Relaxed structures from a DFT study of the reaction Zn* + GeCl4(g) → [1 Ge in Zn's place, with 2 Cl adsorbed]* + ZnCl2(g) at a top Zn atom (originally bonded to 3 O) on bare wurtzite ZnO(10-10)

They can include metastable forms and reference structures, such as a clean host or a free molecule. Learned potentials proposed many of the starting structures, and made any amorphous part.

A slab (Cl2GeO64Zn63), relaxed in r2SCAN+rVV10 with the first 64 atoms held:
130
Lattice="12.232 0 0 -5.4269 10.9622 0 0 0 30" pbc="T T F"
O 2.527 0.332 6
O 8.643 0.332 6
O 4.228 3.072 6
O 10.344 3.072 6
O -0.187 5.813 6
O 5.929 5.813 6
O 1.514 8.554 6
O 7.63 8.554 6
Zn 0.992 1.289 6.344
Zn 7.108 1.289 6.344
Zn 2.693 4.03 6.344
Zn 8.809 4.03 6.344
Zn -1.722 6.77 6.344
Zn 4.394 6.77 6.344
Zn -0.02 9.511 6.344
Zn 6.096 9.511 6.344
Zn 3.892 1.382 6.815
Zn 10.008 1.382 6.815
Zn -0.522 4.123 6.815
Zn 5.593 4.123 6.815
Zn 1.179 6.863 6.815
Zn 7.295 6.863 6.815
Zn -3.236 9.604 6.815
Zn 2.88 9.604 6.815
O 5.562 0.35 6.964
O 11.678 0.35 6.964
O 1.147 3.091 6.964
O 7.263 3.091 6.964
O 2.848 5.832 6.964
O 8.964 5.832 6.964
O -1.566 8.572 6.964
O 4.55 8.572 6.964
O 3.349 1.715 8.765
O 9.465 1.715 8.765
O -1.066 4.455 8.765
O 5.05 4.455 8.765
O 0.635 7.196 8.765
O 6.751 7.196 8.765
O -3.779 9.936 8.765
O 2.336 9.936 8.765
Zn 6.102 0.01 8.878
Zn 12.218 0.01 8.878
Zn 1.687 2.75 8.878
Zn 7.803 2.75 8.878
Zn 3.389 5.491 8.878
Zn 9.505 5.491 8.878
Zn -1.026 8.231 8.878
Zn 5.09 8.231 8.878
Zn 3.021 0.02 9.675
Zn 9.136 0.02 9.675
Zn 4.722 2.76 9.675
Zn 10.838 2.76 9.675
Zn 0.307 5.501 9.675
Zn 6.423 5.501 9.675
Zn 2.008 8.242 9.675
Zn 8.124 8.242 9.675
O 0.285 1.722 9.758
O 6.401 1.722 9.758
O 1.986 4.463 9.758
O 8.102 4.463 9.758
O -2.428 7.203 9.758
O 3.688 7.203 9.758
O -0.727 9.944 9.758
O 5.389 9.944 9.758
O 8.606 0.336 11.543
O 10.322 3.095 11.541
O 2.501 0.337 11.578
Zn 0.829 1.411 11.633
O 4.18 3.094 11.557
Zn 2.501 4.14 11.638
Zn 8.634 4.085 11.633
O -0.216 5.794 11.592
O 5.894 5.855 11.574
Zn -1.873 6.843 11.618
Zn 4.197 6.882 11.638
O 1.515 8.585 11.594
O 7.592 8.562 11.559
Zn -0.156 9.629 11.626
Zn 5.901 9.603 11.632
Zn 6.95 1.395 11.655
Zn 3.912 1.378 12.44
Zn 10.033 1.361 12.432
Zn 5.588 4.123 12.424
Zn 7.332 6.845 12.403
Zn -3.224 9.574 12.395
O 11.714 0.324 12.501
O 1.133 3.102 12.538
Zn -0.563 4.08 12.538
O 2.826 5.836 12.541
O 8.969 5.808 12.524
Zn 1.167 6.868 12.451
O -1.559 8.565 12.501
O 4.536 8.563 12.545
O 5.568 0.344 12.569
O 7.234 3.103 12.551
Zn 2.889 9.66 12.553
O 9.456 1.747 14.211
O 3.302 1.725 14.337
O 5.019 4.508 14.328
Zn 9.478 5.42 14.43
O 0.609 7.196 14.394
O 6.859 7.315 14.405
Zn -1.012 8.28 14.402
O -3.826 9.784 14.4
Zn 6.098 0.026 14.541
Zn 12.097 0.082 14.457
Zn 7.825 2.745 14.527
Zn 1.621 2.782 14.482
O -1.104 4.401 14.471
Zn 3.333 5.513 14.478
Zn 4.995 8.312 14.485
O 2.371 9.996 14.473
Zn 4.845 2.698 14.949
Zn 0.446 5.37 15.002
Zn 6.527 5.426 14.985
Zn 2.165 8.177 15.006
Zn -2.291 10.925 14.987
O -2.591 7.295 15.07
Ge -4.055 8.21 15.226
O 5.354 9.97 15.234
O 0.295 1.715 15.259
O 6.377 1.751 15.29
O 2.009 4.451 15.322
O 8.072 4.504 15.297
O 3.709 7.186 15.296
O -0.768 9.936 15.289
Zn 9.25 0.129 15.363
Zn 10.839 2.591 15.368
Cl 9.61 1.638 17.142
Cl 7.67 8.534 17.25

A slab (Cl2GeO64Zn63), relaxed in r2SCAN+rVV10 with the first 64 atoms held:
130
Lattice="12.232 0 0 -5.4269 10.9622 0 0 0 30" pbc="T T F"
O 2.527 0.332 6
O 8.643 0.332 6
O 4.228 3.072 6
O 10.344 3.072 6
O -0.187 5.813 6
O 5.929 5.813 6
O 1.514 8.554 6
O 7.63 8.554 6
Zn 0.992 1.289 6.344
Zn 7.108 1.289 6.344
Zn 2.693 4.03 6.344
Zn 8.809 4.03 6.344
Zn -1.722 6.77 6.344
Zn 4.394 6.77 6.344
Zn -0.02 9.511 6.344
Zn 6.096 9.511 6.344
Zn 3.892 1.382 6.815
Zn 10.008 1.382 6.815
Zn -0.522 4.123 6.815
Zn 5.593 4.123 6.815
Zn 1.179 6.863 6.815
Zn 7.295 6.863 6.815
Zn -3.236 9.604 6.815
Zn 2.88 9.604 6.815
O 5.562 0.35 6.964
O 11.678 0.35 6.964
O 1.147 3.091 6.964
O 7.263 3.091 6.964
O 2.848 5.832 6.964
O 8.964 5.832 6.964
O -1.566 8.572 6.964
O 4.55 8.572 6.964
O 3.349 1.715 8.765
O 9.465 1.715 8.765
O -1.066 4.455 8.765
O 5.05 4.455 8.765
O 0.635 7.196 8.765
O 6.751 7.196 8.765
O -3.779 9.936 8.765
O 2.336 9.936 8.765
Zn 6.102 0.01 8.878
Zn 12.218 0.01 8.878
Zn 1.687 2.75 8.878
Zn 7.803 2.75 8.878
Zn 3.389 5.491 8.878
Zn 9.505 5.491 8.878
Zn -1.026 8.231 8.878
Zn 5.09 8.231 8.878
Zn 3.021 0.02 9.675
Zn 9.136 0.02 9.675
Zn 4.722 2.76 9.675
Zn 10.838 2.76 9.675
Zn 0.307 5.501 9.675
Zn 6.423 5.501 9.675
Zn 2.008 8.242 9.675
Zn 8.124 8.242 9.675
O 0.285 1.722 9.758
O 6.401 1.722 9.758
O 1.986 4.463 9.758
O 8.102 4.463 9.758
O -2.428 7.203 9.758
O 3.688 7.203 9.758
O -0.727 9.944 9.758
O 5.389 9.944 9.758
O 7.583 8.579 11.522
O 2.489 0.334 11.58
O 8.602 0.353 11.556
Zn 0.819 1.389 11.638
Zn 6.918 1.4 11.643
O 4.214 3.078 11.607
O 10.317 3.09 11.564
Zn 2.536 4.121 11.638
Zn 8.628 4.117 11.633
O -0.201 5.819 11.562
O 5.907 5.841 11.58
Zn -1.871 6.856 11.611
Zn 4.221 6.871 11.638
O 1.483 8.565 11.564
Zn -0.186 9.624 11.633
Zn 5.916 9.615 11.637
Zn 9.994 1.381 12.449
Zn -0.517 4.114 12.449
Zn 1.185 6.858 12.449
Zn 7.332 6.875 12.422
Zn -3.234 9.561 12.422
Zn 2.871 9.613 12.449
O 5.553 0.347 12.54
O 11.667 0.35 12.543
Zn 3.875 1.354 12.511
O 7.255 3.089 12.54
Zn 5.609 4.147 12.512
O 8.976 5.827 12.503
O -1.564 8.553 12.504
O 4.538 8.572 12.543
O 1.149 3.086 12.553
O 2.847 5.822 12.554
O 6.895 7.374 14.312
O -3.873 9.732 14.311
O 3.32 1.627 14.443
O 9.437 1.733 14.355
O -1.093 4.511 14.364
O 5.118 4.523 14.443
Zn 9.436 5.506 14.423
O 0.576 7.196 14.364
Zn -1.071 8.281 14.423
O 2.309 9.954 14.355
Zn 6.044 0.034 14.499
Zn 12.191 0.019 14.473
Zn 1.69 2.734 14.494
Zn 7.753 2.788 14.498
Zn 3.403 5.492 14.494
Zn 5.068 8.249 14.473
Zn -1.254 2.689 14.956
Zn 4.839 2.689 14.99
Zn 0.505 5.379 14.96
Zn 2.138 8.149 14.957
Zn 3.857 10.892 14.978
O -2.628 7.325 15.162
O 0.283 1.711 15.269
O 6.39 1.727 15.297
O 2.038 4.429 15.303
O 8.099 4.485 15.253
Zn 6.553 5.545 15.306
O 3.696 7.207 15.269
O -0.751 9.933 15.254
O 5.404 9.933 15.296
Zn -2.387 10.849 15.303
Ge 8.129 8.241 15.373
Cl 6.988 7.065 17.089
Cl -3.558 9.782 17.088

A slab (Cl2GeO64Zn63), relaxed in r2SCAN+rVV10 with the first 64 atoms held:
130
Lattice="12.232 0 0 -5.4269 10.9622 0 0 0 30" pbc="T T F"
O 2.527 0.332 6
O 8.643 0.332 6
O 4.228 3.072 6
O 10.344 3.072 6
O -0.187 5.813 6
O 5.929 5.813 6
O 1.514 8.554 6
O 7.63 8.554 6
Zn 0.992 1.289 6.344
Zn 7.108 1.289 6.344
Zn 2.693 4.03 6.344
Zn 8.809 4.03 6.344
Zn -1.722 6.77 6.344
Zn 4.394 6.77 6.344
Zn -0.02 9.511 6.344
Zn 6.096 9.511 6.344
Zn 3.892 1.382 6.815
Zn 10.008 1.382 6.815
Zn -0.522 4.123 6.815
Zn 5.593 4.123 6.815
Zn 1.179 6.863 6.815
Zn 7.295 6.863 6.815
Zn -3.236 9.604 6.815
Zn 2.88 9.604 6.815
O 5.562 0.35 6.964
O 11.678 0.35 6.964
O 1.147 3.091 6.964
O 7.263 3.091 6.964
O 2.848 5.832 6.964
O 8.964 5.832 6.964
O -1.566 8.572 6.964
O 4.55 8.572 6.964
O 3.349 1.715 8.765
O 9.465 1.715 8.765
O -1.066 4.455 8.765
O 5.05 4.455 8.765
O 0.635 7.196 8.765
O 6.751 7.196 8.765
O -3.779 9.936 8.765
O 2.336 9.936 8.765
Zn 6.102 0.01 8.878
Zn 12.218 0.01 8.878
Zn 1.687 2.75 8.878
Zn 7.803 2.75 8.878
Zn 3.389 5.491 8.878
Zn 9.505 5.491 8.878
Zn -1.026 8.231 8.878
Zn 5.09 8.231 8.878
Zn 3.021 0.02 9.675
Zn 9.136 0.02 9.675
Zn 4.722 2.76 9.675
Zn 10.838 2.76 9.675
Zn 0.307 5.501 9.675
Zn 6.423 5.501 9.675
Zn 2.008 8.242 9.675
Zn 8.124 8.242 9.675
O 0.285 1.722 9.758
O 6.401 1.722 9.758
O 1.986 4.463 9.758
O 8.102 4.463 9.758
O -2.428 7.203 9.758
O 3.688 7.203 9.758
O -0.727 9.944 9.758
O 5.389 9.944 9.758
O 4.198 3.092 11.547
O 2.481 0.329 11.554
O 8.629 0.349 11.566
Zn 0.833 1.402 11.643
Zn 6.945 1.401 11.644
O 10.306 3.091 11.559
Zn 2.521 4.113 11.643
Zn 8.618 4.112 11.627
O -0.223 5.835 11.559
O 5.896 5.81 11.608
Zn -1.893 6.871 11.619
Zn 4.214 6.856 11.638
O 1.494 8.554 11.563
O 7.608 8.591 11.581
Zn -0.178 9.608 11.62
Zn 5.92 9.626 11.637
Zn 3.923 1.353 12.433
Zn -0.526 4.121 12.435
Zn 1.183 6.848 12.446
Zn 7.307 6.868 12.401
O 5.588 0.324 12.512
Zn 10.02 1.384 12.459
O 1.122 3.102 12.547
O 7.253 3.1 12.549
Zn 5.556 4.077 12.53
O 8.948 5.83 12.508
O -1.579 8.572 12.503
O 4.555 8.559 12.543
Zn -3.221 9.625 12.49
Zn 2.876 9.605 12.45
O 11.693 0.346 12.563
O 2.842 5.818 12.555
O 3.331 1.679 14.224
O 9.44 1.775 14.354
O -1.105 4.499 14.351
Zn 9.445 5.466 14.405
O 0.582 7.209 14.356
O 6.871 7.309 14.432
Zn -1.037 8.321 14.4
O 2.293 9.939 14.352
Zn 6.026 0.046 14.486
Zn 12.194 0.037 14.51
Zn 1.728 2.73 14.495
Zn 7.733 2.793 14.512
O 5.026 4.405 14.452
Zn 3.373 5.465 14.501
Zn 5.032 8.282 14.485
O -3.787 9.811 14.491
Zn -1.225 2.682 14.969
Zn 0.47 5.395 14.958
Zn 6.512 5.408 15.027
Zn 2.153 8.134 14.966
Zn 3.805 10.937 14.961
O -2.585 7.298 15.093
O 0.307 1.721 15.289
O 6.38 1.734 15.256
O 1.988 4.444 15.304
O 8.094 4.513 15.313
O 3.713 7.181 15.275
Ge -4.04 8.223 15.258
O -0.766 9.937 15.286
O 5.359 9.972 15.262
Zn 4.708 2.616 15.353
Zn 3.22 0.154 15.457
Cl 3.488 1.696 17.174
Cl 7.648 8.482 17.287
